Relaxed point defects in Pb5Ti3Zr2O15 (Cmm2)

Each is one defect in a periodic cell, named by the atoms that it adds and removes. Nearby atoms may have rearranged, and its site needn't be the most stable one. Unless it was free, the lattice is the bulk crystal's, which may come from another functional.

One interstitial O atom (O61Pb20Ti12Zr8, charge -2), loosely relaxed in r2SCAN:
101
Lattice="-5.6129 0 -8.6532 5.6129 0 -8.6532 -2.8065 -14.0302 0" pbc="T T T"
O -1.421 -4.289 -15.851
O -1.339 -9.737 -15.766
O -1.365 -6.997 -15.844
Zr -2.794 -11.187 -15.482
Zr 0.022 -2.836 -15.483
O 0.032 -8.316 -13.664
O -2.831 -5.722 -13.666
O -2.853 -11.243 -13.493
O 0.005 -2.798 -13.508
Pb -2.957 -8.284 -13.159
Pb 0.163 -11.31 -13.143
Pb 0.002 -5.678 -13.092
Pb -2.813 -2.764 -13.061
Pb -0.01 -0.012 -13.054
O 1.401 -6.928 -11.571
O -4.201 -12.753 -11.46
O -1.353 -12.695 -11.487
O -4.266 -9.746 -11.485
O 1.378 -9.739 -11.538
O -4.175 -6.996 -11.472
O -1.39 -6.986 -11.545
O -4.116 -4.265 -11.485
O -1.431 -4.279 -11.53
O 1.484 -4.25 -11.528
O -1.446 -1.392 -11.513
O 1.458 -1.374 -11.535
O -1.331 -9.742 -11.353
Zr -2.768 -11.192 -11.203
Ti 0.004 -8.365 -11.202
Ti -5.627 -8.378 -11.141
Ti -2.78 -5.625 -11.118
Ti 2.816 -5.641 -11.141
Zr 0.015 -2.837 -11.137
Ti -2.793 0.001 -11.084
Ti 2.808 -0.027 -11.09
O 0.2 -8.181 -9.461
O -5.613 -8.33 -9.368
O 2.811 -5.706 -9.367
O -5.583 -14.024 -9.307
O -2.748 -5.653 -9.342
O 2.79 -0.04 -9.317
O -2.963 -11.374 -9.219
O 2.773 -11.194 -9.162
O -5.582 -2.782 -9.178
O 0.018 -2.81 -9.162
Pb 0.087 -11.308 -8.914
Pb -2.884 -8.288 -8.937
Pb -2.839 -13.913 -8.748
Pb -5.489 -11.221 -8.722
Pb 2.697 -8.308 -8.745
Pb 0.05 -5.792 -8.736
Pb -5.63 -5.689 -8.747
Pb -2.788 -2.813 -8.724
Pb 2.816 -2.8 -8.727
Pb -5.562 -0.014 -8.72
O -1.348 -9.735 -7.989
O -6.963 -12.657 -7.165
O 1.393 -12.688 -7.199
O -4.233 -12.638 -7.169
O -1.316 -12.618 -7.2
O -4.219 -9.716 -7.187
O -1.414 -7.1 -7.181
O -4.214 -6.99 -7.221
O 1.469 -6.982 -7.215
O -4.116 -4.268 -7.189
O -1.428 -4.303 -7.156
O 1.514 -4.244 -7.154
O -1.451 -1.37 -7.154
O 1.469 -1.357 -7.159
O 4.176 -1.374 -7.191
O -4.151 -1.347 -7.172
O 1.274 -9.777 -7.136
Zr -2.629 -11.035 -6.863
Ti -5.572 -13.996 -6.784
Ti -5.617 -8.371 -6.777
Ti -2.781 -5.659 -6.815
Ti 2.801 -5.659 -6.795
Zr 0.018 -2.827 -6.833
Ti 2.819 0 -6.795
Ti -0.235 -8.636 -6.73
O -1.349 -9.824 -5.701
O -5.537 -13.952 -5.005
O 0.238 -8.116 -4.962
O -2.78 -5.653 -5.05
O 2.831 -0.018 -5.026
O -3.046 -11.474 -4.835
O 0.018 -2.799 -4.847
Pb -2.832 -13.947 -4.462
Pb 0.042 -5.754 -4.499
Pb 0.042 -11.248 -4.411
Pb -2.814 -8.323 -4.442
Pb -2.775 -2.841 -4.408
O -1.388 -6.99 -2.882
O -4.275 -12.665 -2.758
O -1.358 -12.684 -2.814
O -1.349 -9.74 -2.835
O -1.47 -4.249 -2.834
O -1.448 -1.368 -2.849
O 1.489 -1.384 -2.832
Zr -2.78 -11.189 -2.496
Zr 0.021 -2.832 -2.518

One interstitial O atom (O61Pb20Ti12Zr8, charge -1, atomic moments summing to 0.9 μB), loosely relaxed in r2SCAN:
101
Lattice="-5.6129 0 -8.6532 5.6129 0 -8.6532 -2.8065 -14.0302 0" pbc="T T T"
O -1.334 -9.74 -15.777
O -1.377 -7.006 -15.849
O -1.435 -4.292 -15.84
Zr -2.784 -11.185 -15.478
Zr 0.014 -2.84 -15.474
O 0.031 -8.316 -13.664
O -2.833 -5.726 -13.673
O -2.854 -11.253 -13.493
O 0.005 -2.805 -13.499
Pb 0.131 -11.308 -13.121
Pb -2.88 -8.293 -13.12
Pb 0.006 -5.67 -13.084
Pb -2.807 -2.771 -13.055
Pb -0.004 -0.011 -13.052
O 1.408 -6.953 -11.561
O -4.223 -12.722 -11.484
O -1.359 -12.695 -11.483
O -4.265 -9.752 -11.504
O 1.375 -9.736 -11.534
O -4.171 -7.001 -11.471
O -1.384 -6.985 -11.533
O -4.124 -4.27 -11.482
O -1.44 -4.278 -11.516
O 1.479 -4.264 -11.513
O -1.442 -1.379 -11.508
O 1.462 -1.376 -11.525
O -1.337 -9.738 -11.377
Zr -2.772 -11.192 -11.183
Ti -5.618 -8.38 -11.157
Ti 0.005 -8.374 -11.174
Ti -2.784 -5.627 -11.105
Ti 2.82 -5.644 -11.13
Zr 0.013 -2.836 -11.137
Ti -2.797 -0.003 -11.086
Ti 2.808 -0.023 -11.087
O -5.618 -8.348 -9.385
O 0.161 -8.217 -9.424
O 2.815 -5.712 -9.357
O -5.59 -14.026 -9.312
O -2.757 -5.665 -9.33
O 2.796 -0.033 -9.315
O -2.956 -11.349 -9.201
O 2.782 -11.187 -9.178
O -5.587 -2.786 -9.17
O 0.015 -2.805 -9.16
Pb 0.128 -11.338 -8.886
Pb -2.919 -8.261 -8.892
Pb -2.83 -13.96 -8.751
Pb 2.732 -8.328 -8.766
Pb 0.032 -5.762 -8.758
Pb -5.519 -11.222 -8.743
Pb -5.642 -5.684 -8.745
Pb -2.793 -2.81 -8.721
Pb 2.812 -2.801 -8.724
Pb -5.563 -0.022 -8.724
O -1.347 -9.75 -7.887
O -6.966 -12.664 -7.17
O 1.38 -12.669 -7.207
O -4.244 -12.648 -7.176
O -1.328 -12.635 -7.2
O 1.311 -9.755 -7.151
O -4.23 -9.722 -7.193
O -1.397 -7.07 -7.187
O -4.207 -7.004 -7.226
O 1.438 -7.005 -7.223
O -4.128 -4.274 -7.182
O -1.439 -4.295 -7.158
O 1.496 -4.265 -7.159
O -4.152 -1.355 -7.166
O -1.448 -1.368 -7.156
O 1.469 -1.364 -7.16
O 4.178 -1.37 -7.185
Zr -2.708 -11.113 -6.864
Ti -5.584 -14.008 -6.778
Ti -5.622 -8.377 -6.776
Ti 2.797 -5.661 -6.796
Ti -2.785 -5.648 -6.807
Zr 0.015 -2.832 -6.828
Ti 2.817 -0.003 -6.795
Ti -0.077 -8.474 -6.731
O -1.319 -9.777 -5.9
O -5.547 -13.957 -5.002
O 0.262 -8.107 -4.976
O -2.792 -5.662 -5.041
O 2.833 -0.002 -5.026
O -3.028 -11.441 -4.846
O 0.016 -2.809 -4.842
Pb 0.045 -5.698 -4.464
Pb -2.833 -13.971 -4.448
Pb 0.075 -11.281 -4.418
Pb -2.848 -8.302 -4.442
Pb -2.783 -2.834 -4.4
O -1.344 -9.738 -2.919
O -1.387 -6.994 -2.893
O -4.271 -12.661 -2.773
O -1.355 -12.679 -2.833
O -1.463 -4.258 -2.828
O -1.447 -1.367 -2.847
O 1.484 -1.379 -2.835
Zr -2.775 -11.183 -2.512
Zr 0.017 -2.826 -2.506

One interstitial Zr atom (O60Pb20Ti12Zr9, charge +4), loosely relaxed in r2SCAN:
101
Lattice="-5.6129 0 -8.6532 5.6129 0 -8.6532 -2.8065 -14.0302 0" pbc="T T T"
O -1.411 -7.004 -15.755
O -1.355 -9.744 -15.745
O -1.475 -4.272 -15.743
O -1.255 -1.183 -15.609
O -1.544 -12.849 -15.549
Zr -2.802 -11.213 -15.366
Zr -0.01 -2.811 -15.416
O 0.023 -8.373 -13.591
O -2.82 -5.681 -13.584
O -2.954 -11.268 -13.368
O 0.067 -2.814 -13.423
Pb 0.077 -11.068 -13.067
Pb -2.834 -2.952 -13.084
Pb -2.781 -8.313 -13.013
Pb 0.019 -5.703 -13.032
Pb 0.014 -0.056 -13.012
O -1.279 -12.637 -11.492
O -4.209 -7.027 -11.502
O -1.405 -7.024 -11.47
O 1.417 -7.02 -11.472
O -4.15 -4.273 -11.5
O -1.449 -4.322 -11.453
O 1.48 -4.31 -11.482
Ti 0.161 -13.989 -11.375
O -4.316 -9.789 -11.402
O 1.32 -9.762 -11.433
O -1.374 -9.725 -11.38
O -1.488 -1.428 -11.438
O 1.482 -1.341 -11.379
Ti -2.929 -0.026 -11.383
Zr -2.775 -11.204 -11.182
Zr -0.015 -2.866 -11.19
O -4.148 -12.852 -11.061
Ti -5.616 -8.325 -11.142
Ti -2.805 -5.653 -11.088
Ti 2.807 -5.672 -11.111
Ti 0.004 -8.368 -11.041
O -5.913 -14.012 -9.469
O 0.304 -13.982 -9.494
O -5.67 -8.357 -9.332
O 0.036 -8.293 -9.269
O -2.838 -5.693 -9.313
O 2.803 -5.626 -9.311
O 0.243 -2.773 -9.172
O -2.975 -11.519 -9.115
O 2.835 -11.23 -9.127
O -5.584 -2.767 -9.13
Pb 1.099 -0.456 -9.096
Zr -4.166 -13.293 -8.943
Pb -5.794 -10.654 -8.854
Pb 2.879 -3.219 -8.802
Pb -2.896 -2.826 -8.762
Pb 2.722 -14.011 -8.737
Pb 0.071 -11.188 -8.687
Pb -2.791 -8.259 -8.708
Pb 2.717 -8.299 -8.681
Pb -5.574 -5.686 -8.684
Pb -0.007 -5.684 -8.716
O -1.343 -1.007 -7.518
O -4.278 -9.684 -7.211
O -1.369 -9.73 -7.184
O -1.4 -6.966 -7.156
O -4.183 -4.302 -7.175
O -1.497 -4.151 -7.18
O -1.354 -12.69 -7.062
O 1.285 -12.561 -7.139
O -4.505 -12.515 -7.11
O 1.334 -9.74 -7.126
O -4.209 -6.993 -7.13
O 1.395 -7.002 -7.123
O 1.441 -4.279 -7.122
O 1.667 -1.377 -7.111
O -3.977 -1.532 -7.044
Zr 0.011 -2.746 -6.916
Zr -2.806 -11.175 -6.828
Ti -0.013 -8.371 -6.768
Ti -2.8 -5.587 -6.768
Ti -5.597 -8.325 -6.704
Ti 2.791 -5.667 -6.695
Ti 0.099 -13.972 -6.581
Ti -2.946 -0.03 -6.6
O -0.033 -8.403 -4.984
O -2.784 -5.598 -4.994
O -2.843 -11.061 -4.859
O -0.027 -2.758 -4.94
O 0.129 -13.936 -4.796
O -2.754 -0.1 -4.849
Pb -0.005 -0.056 -4.551
Pb -0.061 -10.996 -4.486
Pb -2.826 -8.34 -4.422
Pb -0.012 -5.647 -4.436
Pb -2.788 -2.947 -4.44
O -4.161 -12.641 -3
O -1.322 -12.6 -2.961
O 1.413 -1.381 -2.975
O -1.39 -6.986 -2.865
O -1.366 -1.359 -2.942
O -1.367 -9.706 -2.812
O -1.456 -4.271 -2.812
Zr -2.783 -11.185 -2.485
Zr -0.009 -2.837 -2.471

One interstitial Ti atom (O60Pb20Ti13Zr8, charge +4), relaxed in r2SCAN:
101
Lattice="-5.6129 0 -8.6532 5.6129 0 -8.6532 -2.8065 -14.0302 0" pbc="T T T"
O -1.346 -9.758 -15.812
O -1.423 -7.017 -15.807
O -1.469 -4.292 -15.771
Zr -2.813 -11.22 -15.49
Zr 0.017 -2.851 -15.442
O -0.029 -8.323 -13.641
O -2.81 -5.731 -13.62
O -2.91 -11.145 -13.48
O 0.018 -2.773 -13.452
Pb -2.664 -8.273 -13.076
Pb -0.008 -5.696 -13.056
Pb -0.025 -11.202 -13.022
Pb -2.824 -2.8 -13.033
Pb -0.016 -0.03 -13.03
O -1.334 -12.642 -11.531
O -1.301 -9.781 -11.474
O 1.385 -9.773 -11.528
O -4.226 -7.005 -11.471
O -1.389 -7.024 -11.461
O 1.42 -7.037 -11.5
O -4.176 -4.288 -11.532
O -1.486 -4.274 -11.494
O 1.453 -4.291 -11.456
O -1.474 -1.379 -11.486
O -4.199 -12.729 -11.4
O -4.242 -9.711 -11.446
O 1.397 -1.305 -11.395
Zr -2.81 -11.234 -11.109
Ti 0.014 -8.389 -11.092
Ti 2.814 -5.657 -11.098
Ti -2.815 -5.639 -11.112
Zr -0.01 -2.842 -11.126
Ti -2.782 -0.042 -11.052
Ti -0.079 -13.999 -10.968
Ti -5.632 -8.31 -11.022
O -5.661 -13.993 -9.284
O 0.034 -8.394 -9.313
O -5.631 -8.316 -9.263
O -2.825 -5.658 -9.335
O 2.823 -5.647 -9.324
O -0.113 -13.929 -9.177
O 2.904 -11.239 -9.212
O -2.7 -11.281 -9.12
O -5.617 -2.895 -9.127
O -0.049 -2.841 -9.136
Pb -5.72 -11.179 -8.759
Pb 0.053 -11.069 -8.809
Pb -2.838 -8.223 -8.776
Pb -0.004 -5.66 -8.754
Pb 2.824 -3.033 -8.77
Pb -0.122 -0.08 -8.785
Pb -5.486 -0.022 -8.796
Pb 2.835 -8.315 -8.745
Pb -5.61 -5.665 -8.716
Pb -2.814 -2.918 -8.735
O -6.981 -12.671 -7.173
O -4.274 -12.66 -7.19
O 1.358 -12.669 -7.249
O 1.347 -9.76 -7.19
O -1.327 -9.744 -7.204
O -4.204 -7.004 -7.163
O -1.402 -7.017 -7.197
O 1.401 -7.012 -7.211
O -4.184 -1.36 -7.204
O -1.448 -1.354 -7.188
O 1.443 -1.369 -7.233
O 4.186 -1.397 -7.229
O -4.282 -9.704 -7.142
O -4.134 -4.283 -7.107
O -1.458 -4.297 -7.141
O 1.458 -4.295 -7.133
Ti 2.89 -0.097 -7.125
Zr -2.881 -11.124 -6.995
O -1.371 -12.665 -6.857
Ti -0.002 -8.352 -6.892
Zr 0.009 -2.838 -6.853
Ti -2.824 -0.01 -6.851
Ti -5.635 -8.361 -6.768
Ti -2.804 -5.655 -6.746
Ti 2.805 -5.668 -6.74
O 0.064 -8.409 -5.065
O 2.814 -0.013 -5.136
Ti -1.283 -12.757 -4.961
O -2.808 -5.689 -4.97
O -2.753 -0.089 -5.035
O -2.647 -11.359 -4.907
O -0.129 -2.67 -4.83
Pb 0.319 -10.59 -4.521
Pb -0.583 -0.353 -4.476
Pb -2.827 -8.299 -4.412
Pb 0.022 -5.693 -4.396
Pb -2.883 -2.976 -4.414
O -1.306 -12.702 -3.046
O -4.276 -12.686 -2.807
O -1.299 -9.738 -2.841
O -1.401 -7.021 -2.848
O -1.466 -4.294 -2.838
O -1.519 -1.36 -2.756
O 1.457 -1.392 -2.762
Zr -2.785 -11.204 -2.533
Zr 0.013 -2.851 -2.439

One interstitial Ti atom (O60Pb20Ti13Zr8, charge +3, atomic moments summing to 0.9 μB), loosely relaxed in r2SCAN:
101
Lattice="-5.6129 0 -8.6532 5.6129 0 -8.6532 -2.8065 -14.0302 0" pbc="T T T"
O -1.344 -9.759 -15.823
O -1.427 -7.024 -15.815
O -1.466 -4.295 -15.772
Zr -2.801 -11.217 -15.497
Zr 0.011 -2.85 -15.448
O -0.052 -8.32 -13.648
O -2.816 -5.749 -13.632
O -2.799 -11.203 -13.484
O 0.037 -2.776 -13.457
Pb -0.056 -11.232 -13.025
Pb -2.655 -8.259 -13.047
Pb -0.008 -5.696 -13.041
Pb -2.848 -2.779 -13.033
Pb 0.016 -0.008 -13.035
O -1.33 -12.647 -11.493
O -1.294 -9.789 -11.465
O 1.392 -9.767 -11.527
O -4.228 -7.003 -11.473
O -1.389 -7.031 -11.459
O 1.417 -7.032 -11.498
O -4.165 -4.285 -11.512
O -1.474 -4.288 -11.494
O 1.454 -4.289 -11.457
O -1.481 -1.393 -11.482
O -4.189 -12.738 -11.393
O -4.213 -9.694 -11.38
O 1.388 -1.306 -11.393
Zr -2.821 -11.231 -11.1
Ti 0.025 -8.405 -11.094
Ti 2.823 -5.661 -11.096
Ti -2.825 -5.63 -11.111
Zr -0.015 -2.836 -11.127
Ti -5.623 -8.331 -11.018
Ti -2.771 -0.042 -11.037
Ti -0.067 -14.007 -10.944
O -5.631 -14.016 -9.268
O 0.048 -8.409 -9.313
O -5.641 -8.318 -9.258
O -2.836 -5.651 -9.334
O 2.833 -5.652 -9.322
O -0.108 -13.931 -9.159
O 2.893 -11.217 -9.224
O -2.686 -11.295 -9.109
O -5.613 -2.925 -9.137
O -0.064 -2.836 -9.138
Pb -5.709 -11.169 -8.771
Pb 0.037 -11.083 -8.79
Pb 2.834 -8.322 -8.755
Pb -2.857 -8.244 -8.784
Pb -0.007 -5.633 -8.777
Pb 2.83 -3.006 -8.774
Pb -0.11 -0.07 -8.761
Pb -5.615 -5.65 -8.727
Pb -2.825 -2.909 -8.738
O 4.187 -1.409 -7.261
O -6.982 -12.658 -7.238
O -4.272 -12.663 -7.177
O 1.382 -12.679 -7.25
O -1.334 -9.731 -7.194
O -4.21 -7.003 -7.164
O -1.416 -6.997 -7.248
O 1.404 -7.003 -7.24
O -1.458 -4.297 -7.155
O 1.458 -4.304 -7.152
O -4.196 -1.364 -7.233
O 1.445 -1.381 -7.226
O 1.339 -9.762 -7.134
O -4.281 -9.709 -7.149
O -4.136 -4.278 -7.111
O -1.445 -1.353 -7.127
Ti 2.885 -0.097 -7.076
Zr -2.874 -11.132 -6.973
O -1.35 -12.66 -6.866
Ti -0.015 -8.311 -6.914
Ti -2.859 -0.002 -6.87
Ti -5.633 -8.362 -6.772
Ti 2.808 -5.669 -6.754
Ti -2.809 -5.649 -6.761
Zr 0.012 -2.856 -6.843
O -0.01 -8.284 -5.101
O 2.846 -0.055 -5.142
O -2.894 -0.018 -5.065
O -2.795 -5.687 -4.983
Ti -1.246 -12.752 -4.922
O -2.639 -11.362 -4.899
O -0.066 -2.755 -4.825
Pb 0.363 -10.539 -4.597
Pb -0.655 -0.369 -4.542
Pb -2.802 -8.308 -4.406
Pb 0.022 -5.687 -4.408
Pb -2.894 -2.979 -4.379
O -1.3 -12.706 -2.998
O -1.301 -9.726 -2.853
O -4.275 -12.699 -2.795
O -1.403 -7.022 -2.839
O -1.468 -4.301 -2.831
O 1.466 -1.397 -2.759
O -1.551 -1.399 -2.701
Zr -2.786 -11.208 -2.548
Zr 0.005 -2.838 -2.455
Pb 0.083 -0.006 -0.154

One interstitial Pb atom (O60Pb21Ti12Zr8, charge +4), loosely relaxed in r2SCAN:
101
Lattice="-5.6129 0 -8.6532 5.6129 0 -8.6532 -2.8065 -14.0302 0" pbc="T T T"
O -1.326 -9.736 -15.759
O -1.381 -7.015 -15.763
O -1.445 -4.283 -15.764
O -1.295 -1.22 -15.628
Zr -2.767 -11.219 -15.408
Zr 0.001 -2.818 -15.401
O 0.052 -8.366 -13.586
O -2.815 -5.648 -13.609
O -2.866 -11.236 -13.41
O 0.092 -2.802 -13.404
Pb 0.169 -11.032 -13.135
Pb -2.788 -8.281 -13.055
Pb -2.916 -3.057 -13.143
Pb 0.028 -5.705 -13.027
Pb 0.036 -0.002 -13.002
O -4.244 -9.711 -11.493
O 1.376 -9.743 -11.478
O -4.194 -7.011 -11.504
O -1.382 -7.009 -11.477
O 1.434 -7.014 -11.494
O -4.142 -4.294 -11.462
O 1.478 -4.304 -11.455
Ti 0.121 -13.993 -11.357
O -1.362 -12.699 -11.395
O -1.307 -9.712 -11.434
O -1.458 -4.299 -11.42
O -1.412 -1.308 -11.396
Ti -2.946 -0.078 -11.447
O -4.296 -12.629 -11.325
O 1.495 -1.364 -11.337
Zr -2.718 -11.141 -11.24
Zr -0.038 -2.847 -11.198
Ti 0.036 -8.358 -11.068
Ti -5.582 -8.338 -11.147
Ti -2.798 -5.665 -11.053
Ti 2.817 -5.685 -11.106
O -3.096 -0.062 -9.475
O 3.072 -0.006 -9.432
O -5.596 -8.379 -9.339
O 0.059 -8.312 -9.295
O -2.827 -5.735 -9.283
O 2.831 -5.652 -9.306
Pb -4.002 -13.316 -9.178
O -2.971 -11.305 -9.166
O 2.819 -11.239 -9.126
O -5.573 -2.768 -9.127
O 0.199 -2.688 -9.14
Pb 1.114 -0.584 -9.005
Pb -5.724 -10.7 -8.83
Pb 2.918 -3.264 -8.815
Pb 0.102 -11.219 -8.704
Pb -2.769 -8.306 -8.716
Pb 2.744 -8.324 -8.699
Pb -5.527 -5.708 -8.697
Pb -0.009 -5.726 -8.712
Pb -2.866 -2.782 -8.706
Pb -5.575 -0.006 -8.711
O -1.355 -12.771 -7.207
O -1.323 -9.789 -7.168
O -4.262 -9.727 -7.15
O -1.389 -7.029 -7.156
O -1.433 -4.281 -7.173
O 1.49 -4.311 -7.16
O -4.395 -12.646 -7.129
O 1.288 -12.563 -7.09
O 1.375 -9.739 -7.149
O -4.191 -7.012 -7.136
O 1.417 -7.026 -7.134
O -4.142 -4.288 -7.142
O -4.081 -1.449 -7.1
O 1.632 -1.415 -7.073
O -1.439 -1.316 -7.121
O -7.088 -12.806 -6.994
Zr -2.763 -11.234 -6.857
Ti 0.006 -8.407 -6.757
Ti -2.785 -5.626 -6.761
Zr -0.021 -2.817 -6.828
Ti -5.574 -8.331 -6.7
Ti 2.809 -5.693 -6.73
Ti 0.133 -13.993 -6.597
Ti -2.879 -0.045 -6.602
O -0.003 -8.403 -4.979
O -2.773 -5.633 -4.983
O -2.877 -11.181 -4.883
O 0.078 -2.93 -4.858
O 0.087 -13.964 -4.815
O -2.838 -0.031 -4.823
Pb -2.848 -14.014 -4.554
Pb 0.041 -11.073 -4.412
Pb -2.771 -8.344 -4.427
Pb -0.008 -5.663 -4.437
Pb -2.813 -2.949 -4.404
O -1.435 -12.703 -2.961
O 1.444 -1.435 -2.989
O -1.359 -1.343 -2.956
O -4.234 -12.618 -2.941
O -1.388 -7.016 -2.854
O -1.309 -9.763 -2.809
O -1.46 -4.282 -2.794
Zr -2.768 -11.191 -2.47
Zr -0.01 -2.852 -2.471

One interstitial Pb atom (O60Pb21Ti12Zr8, charge +2), loosely relaxed in r2SCAN:
101
Lattice="-5.6129 0 -8.6532 5.6129 0 -8.6532 -2.8065 -14.0302 0" pbc="T T T"
O -1.316 -9.681 -15.77
O -1.347 -6.991 -15.781
O -1.424 -4.268 -15.806
Zr -2.725 -11.244 -15.441
Zr 0.057 -2.833 -15.41
O -2.755 -5.663 -13.657
O 0.051 -8.334 -13.564
O -2.732 -11.234 -13.453
O 0.107 -2.858 -13.428
Pb -2.777 -3.042 -13.166
Pb 0.018 -11.163 -13.067
Pb -2.737 -8.342 -13.07
Pb 0.04 -5.707 -13.039
Pb 0.032 -0.016 -12.977
O -4.164 -7 -11.569
O -1.461 -1.449 -11.586
O -4.205 -9.719 -11.488
O -1.299 -9.737 -11.456
O 1.4 -9.734 -11.463
O -1.375 -7.03 -11.49
O 1.438 -7.008 -11.477
O -4.106 -4.293 -11.503
O -1.425 -4.331 -11.461
Ti -2.934 -0.187 -11.495
O -4.249 -12.714 -11.369
O -1.307 -12.643 -11.435
O 1.506 -4.299 -11.427
Ti -5.556 -8.287 -11.272
O 1.402 -1.312 -11.28
Zr -2.751 -11.178 -11.151
Zr 0.011 -2.874 -11.16
Ti 2.906 -0.013 -11.205
Ti 0.038 -8.38 -11.085
Ti -2.779 -5.675 -11.081
Ti 2.83 -5.678 -11.062
O -3.248 -0.481 -9.71
O 0.119 -14.026 -9.356
O -5.546 -8.239 -9.424
O 0.075 -8.334 -9.306
O -2.808 -5.751 -9.313
O 2.847 -5.705 -9.283
O 2.942 -11.173 -9.154
O -5.507 -2.74 -9.172
O -2.772 -11.202 -9.125
O 0.055 -2.73 -9.135
Pb -4.566 -12.996 -8.981
Pb -5.927 -10.418 -9.015
Pb 0.742 -0.359 -8.998
Pb -2.846 -2.746 -8.755
Pb 0.01 -11.22 -8.658
Pb -2.751 -8.355 -8.704
Pb 2.637 -8.301 -8.718
Pb -5.558 -5.72 -8.723
Pb -0.018 -5.702 -8.704
Pb 2.931 -2.993 -8.697
Pb -5.552 -0.072 -8.728
O -1.403 -4.329 -7.182
O 1.501 -4.279 -7.155
O -6.904 -12.75 -7.075
O -1.281 -12.656 -7.117
O 1.404 -12.638 -7.121
O -1.29 -9.754 -7.13
O -4.23 -9.691 -7.122
O 1.398 -9.749 -7.106
O -4.183 -7.003 -7.13
O -1.364 -7.04 -7.131
O 1.423 -7.025 -7.127
O -4.117 -4.29 -7.143
O -4.123 -1.384 -7.098
O 1.542 -1.378 -7.114
O 4.232 -1.36 -7.094
O -1.49 -1.337 -7.073
Zr -2.8 -11.21 -6.768
Ti 2.842 -5.672 -6.774
Ti -2.775 -5.633 -6.777
Zr -0.019 -2.819 -6.849
Ti 0.108 -14.009 -6.701
Ti 0.017 -8.415 -6.698
Ti -5.556 -8.323 -6.677
O -4.238 -12.676 -6.523
Ti -2.832 -0.053 -6.46
O -2.753 -5.6 -4.997
O 0.106 -13.971 -4.932
O -0.005 -8.405 -4.913
O -0.113 -2.999 -4.879
O -2.65 -11.032 -4.791
O -2.916 -0.159 -4.709
Pb -2.868 -14.022 -4.568
Pb -0.011 -5.604 -4.497
Pb 0.008 -11.185 -4.411
Pb -2.808 -8.36 -4.424
Pb -2.752 -2.988 -4.425
O 1.404 -1.495 -3.267
O -1.374 -12.712 -2.958
O -4.213 -12.659 -2.933
O -1.385 -7.012 -2.887
O -1.424 -4.314 -2.783
O -1.394 -1.377 -2.845
O -1.248 -9.784 -2.717
Zr -2.779 -11.214 -2.525
Zr 0.02 -2.863 -2.514

One interstitial Pb atom (O60Pb21Ti12Zr8, charge +3, atomic moments summing to 0.9 μB), loosely relaxed in r2SCAN:
101
Lattice="-5.6129 0 -8.6532 5.6129 0 -8.6532 -2.8065 -14.0302 0" pbc="T T T"
O -1.317 -9.691 -15.773
O -1.352 -7.001 -15.772
O -1.427 -4.283 -15.804
Zr -2.733 -11.248 -15.434
Zr 0.042 -2.844 -15.406
O 0.058 -8.342 -13.568
O -2.764 -5.655 -13.642
O -2.738 -11.23 -13.448
O 0.094 -2.857 -13.422
Pb 0.04 -11.154 -13.071
Pb -2.738 -8.305 -13.08
Pb -2.792 -3.052 -13.139
Pb 0.03 -5.702 -13.043
Pb 0.058 -0.026 -12.987
O -1.47 -1.438 -11.575
O -1.291 -12.636 -11.454
O -4.202 -9.714 -11.502
O -1.284 -9.731 -11.47
O 1.4 -9.738 -11.468
O -4.174 -6.999 -11.55
O -1.374 -7.026 -11.489
O 1.44 -7.009 -11.488
O -4.113 -4.294 -11.484
O -1.431 -4.324 -11.451
Ti -2.915 -0.159 -11.504
O -4.239 -12.699 -11.387
O 1.502 -4.298 -11.428
Ti -5.56 -8.3 -11.261
O 1.399 -1.304 -11.313
Zr -2.729 -11.159 -11.204
Zr 0.011 -2.865 -11.161
Ti 2.896 -0.015 -11.21
Ti 0.047 -8.37 -11.083
Ti -2.78 -5.675 -11.066
Ti 2.827 -5.68 -11.057
O -3.16 -0.364 -9.625
O -5.567 -8.284 -9.407
O 2.911 -0.017 -9.352
O 0.078 -8.33 -9.305
O -2.802 -5.746 -9.299
O 2.842 -5.702 -9.278
O -2.786 -11.225 -9.149
O 2.954 -11.169 -9.146
O -5.543 -2.757 -9.148
O 0.065 -2.715 -9.131
Pb -4.477 -12.906 -9.037
Pb -5.945 -10.441 -9.009
Pb 0.756 -0.39 -8.982
Pb 0.025 -11.231 -8.664
Pb -2.756 -8.337 -8.716
Pb 2.643 -8.291 -8.726
Pb -5.564 -5.724 -8.715
Pb -0.015 -5.712 -8.706
Pb 2.931 -3.003 -8.711
Pb -2.825 -2.748 -8.733
Pb -5.543 -0.071 -8.713
O -1.407 -4.322 -7.183
O -6.931 -12.757 -7.081
O -1.282 -12.669 -7.142
O 1.398 -12.646 -7.128
O -1.296 -9.762 -7.14
O 1.39 -9.753 -7.107
O -4.236 -9.704 -7.144
O -4.178 -7.009 -7.136
O -1.368 -7.043 -7.136
O 1.417 -7.028 -7.118
O -4.119 -4.291 -7.144
O 1.499 -4.285 -7.148
O -4.142 -1.391 -7.093
O -1.505 -1.372 -7.076
O 1.537 -1.376 -7.104
O 4.218 -1.359 -7.081
Zr -2.781 -11.195 -6.779
Ti 2.835 -5.675 -6.761
Ti -2.774 -5.635 -6.774
Zr -0.017 -2.828 -6.827
Ti 0.109 -14.012 -6.687
O -4.244 -12.706 -6.739
Ti 0.016 -8.411 -6.696
Ti -5.552 -8.318 -6.678
Ti -2.852 -0.074 -6.507
O -2.756 -5.609 -4.995
O 0.088 -13.98 -4.909
O -0.004 -8.404 -4.911
O -0.074 -2.968 -4.852
O -2.706 -11.098 -4.805
O -2.883 -0.116 -4.746
Pb -0.009 -5.613 -4.482
Pb -0.071 -0.014 -4.538
Pb 0.007 -11.162 -4.408
Pb -2.811 -8.336 -4.423
Pb -2.751 -2.991 -4.428
O 1.397 -1.456 -3.139
O -1.367 -12.707 -2.955
O -4.205 -12.671 -2.903
O -1.387 -7.019 -2.883
O -1.41 -1.387 -2.855
O -1.431 -4.32 -2.788
O -1.248 -9.797 -2.74
Zr -2.774 -11.215 -2.523
Zr 0.006 -2.871 -2.484
